Relaxed point defects in VB2 (P6/mmm)

Each is one defect in a periodic cell, named by the atoms that it adds and removes. Nearby atoms may have rearranged, and its site needn't be the most stable one. Unless it was free, the lattice is the bulk crystal's, which may come from another functional.

Cu in place of one V atom (B60CuV29), relaxed in r2SCAN:
90
Lattice="4.4785 -7.7569 3.0126 -8.9569 0 3.0126 -2.9856 0 -9.0378" pbc="T T T"
B -2.987 -1.723 -7.521
B -4.477 -0.861 -7.525
V 0.001 -5.171 -6.024
V -7.458 -2.587 -6.023
V -4.485 -2.593 -6.017
V -1.48 -2.607 -6.019
V -5.993 0 -6.017
V -2.989 -0.002 -6.009
B -2.983 -6.893 -4.515
B 0 -6.9 -4.508
B -4.477 -6.033 -4.518
B -1.488 -6.036 -4.518
B -7.463 -4.312 -4.517
B -4.477 -4.311 -4.522
B -1.494 -4.314 -4.512
B -2.985 -3.452 -4.519
B 0.002 -3.45 -4.51
B -8.954 -3.446 -4.515
B -5.972 -3.448 -4.522
B -8.959 -1.723 -4.516
B -5.974 -1.726 -4.516
B -2.987 -1.73 -4.515
B -10.447 -0.867 -4.494
B -7.465 -0.862 -4.507
B -4.483 -0.864 -4.517
B -1.494 -0.866 -4.517
V -4.466 -7.755 -3.011
Cu -7.322 -7.67 -3.01
V -5.964 -5.164 -3.012
V -2.98 -5.179 -3.011
V -0.005 -5.158 -3.004
V -7.469 -2.586 -3.012
V -4.477 -2.595 -3.01
V -1.5 -2.594 -3.016
V -5.971 0 -3.012
V -2.995 -0.002 -3.034
B -5.962 -6.892 -1.469
B -2.986 -6.894 -1.497
B -0.004 -6.895 -1.503
B -7.465 -6.031 -1.481
B -4.477 -6.032 -1.503
B -1.494 -6.031 -1.504
B 1.491 -6.028 -1.503
B -7.462 -4.313 -1.508
B -4.476 -4.308 -1.5
B -1.492 -4.308 -1.51
B -5.97 -3.447 -1.502
B -2.985 -3.446 -1.511
B -0.001 -3.44 -1.504
B -8.954 -1.729 -1.507
B -5.968 -1.725 -1.507
B -2.981 -1.722 -1.507
B -0.002 -1.72 -1.516
B -7.459 -0.862 -1.507
B -4.475 -0.862 -1.515
B -1.491 -0.859 -1.515
V -4.47 -7.755 0.022
V -5.964 -5.163 0.004
V -2.983 -5.158 0
V 0.007 -5.17 0.002
V -7.458 -2.598 -0.007
V -4.481 -2.578 0.001
V -1.492 -2.583 0.001
V -8.958 -0.002 -0.013
V -5.947 0.001 -0.005
V -2.987 -0.001 0.001
B -5.971 -6.891 1.508
B -2.98 -6.893 1.506
B 0.004 -6.894 1.495
B 2.986 -6.896 1.495
B -4.476 -6.027 1.505
B -1.488 -6.03 1.505
B 1.498 -6.034 1.505
B -7.465 -4.305 1.5
B -4.477 -4.304 1.509
B -1.49 -4.307 1.512
B 1.492 -4.31 1.505
B -5.969 -3.443 1.502
B -2.985 -3.443 1.511
B 0.001 -3.443 1.506
B -5.972 -1.721 1.508
B -2.982 -1.721 1.507
B -7.46 -0.863 1.485
B -4.477 -0.863 1.507
V -2.98 -5.166 3.006
V -0.003 -5.169 3.012
V -5.983 -5.15 3.008
V -7.463 -2.586 3.013
B -2.977 -6.891 4.487
B -4.48 -6.029 4.497

Cu in place of one B atom (B59CuV30), relaxed in r2SCAN:
90
Lattice="4.4785 -7.7569 3.0126 -8.9569 0 3.0126 -2.9856 0 -9.0378" pbc="T T T"
B -2.984 -1.732 -7.532
B -4.486 -0.887 -7.531
V -0.075 -5.13 -6.079
V -7.46 -2.586 -6.024
V -4.476 -2.588 -6.021
V -1.491 -2.584 -6.024
V -2.987 -0.087 -5.969
V -8.939 -0.006 -6.029
V -5.983 -0.008 -6.021
B -0.121 -6.966 -4.52
B -2.997 -6.896 -4.521
B -4.476 -6.03 -4.522
B -1.517 -6.026 -4.52
B -7.461 -4.312 -4.507
B -4.469 -4.304 -4.529
B -1.496 -4.305 -4.518
B -8.956 -3.449 -4.523
B -5.967 -3.442 -4.522
B -2.983 -3.445 -4.519
B -0.015 -3.424 -4.517
B -8.946 -1.735 -4.521
B -5.968 -1.723 -4.517
B -2.982 -1.73 -4.506
B -10.439 -0.886 -4.518
B -7.461 -0.861 -4.517
B -4.478 -0.862 -4.514
B -1.491 -0.858 -4.511
V -5.894 -5.122 -3.065
V -2.983 -5.169 -3.011
V -0.071 -5.125 -2.958
V -7.459 -2.566 -3.016
V -4.476 -2.578 -3.013
V -1.492 -2.58 -3.008
V -8.938 -0.006 -3.008
B -5.845 -6.965 -1.506
B -2.968 -6.895 -1.501
B 0.006 -6.893 -1.515
Cu -7.461 -6.032 -1.504
B -4.449 -6.026 -1.505
B -1.489 -6.03 -1.501
B 1.498 -6.03 -1.546
B -4.469 -4.303 -1.504
B -1.5 -4.305 -1.494
B -7.461 -4.165 -1.506
B -5.95 -3.422 -1.505
B -2.982 -3.441 -1.503
B 0.002 -3.446 -1.504
B -8.959 -1.708 -1.501
B -5.96 -1.705 -1.504
B -2.987 -1.721 -1.509
B 0 -1.729 -1.513
B -7.458 -0.856 -1.5
B -4.472 -0.854 -1.511
B -1.496 -0.862 -1.512
V 0.002 -0.089 -0.052
V -1.489 -7.754 0.001
V 1.494 -7.751 0.002
V -2.978 -5.172 0.007
V 0.004 -5.17 0
V -7.46 -2.564 0.005
V -4.473 -2.58 0.004
V -1.493 -2.589 -0.001
V -2.998 -0.007 -0.006
V -5.889 -5.123 0.054
B -5.968 -6.891 1.499
B -2.98 -6.891 1.514
B 0 -6.89 1.501
B 2.986 -6.893 1.515
B -4.47 -6.033 1.518
B -1.49 -6.03 1.508
B 1.49 -6.032 1.496
B -7.459 -4.309 1.498
B -4.468 -4.307 1.523
B -1.492 -4.311 1.507
B 1.488 -4.305 1.493
B -2.98 -3.452 1.512
B -0.001 -3.451 1.502
B -5.965 -3.443 1.513
B -5.966 -1.724 1.507
B -2.992 -1.738 1.508
B -7.458 -0.861 1.506
B -4.474 -0.863 1.504
V -4.475 -7.755 3.015
V -1.489 -7.755 3.012
V -5.968 -5.172 3.014
V -2.984 -5.171 3.013
V -0.004 -5.171 3.009
V -7.461 -2.589 3.009
B -2.986 -6.893 4.531
B -4.478 -6.032 4.559
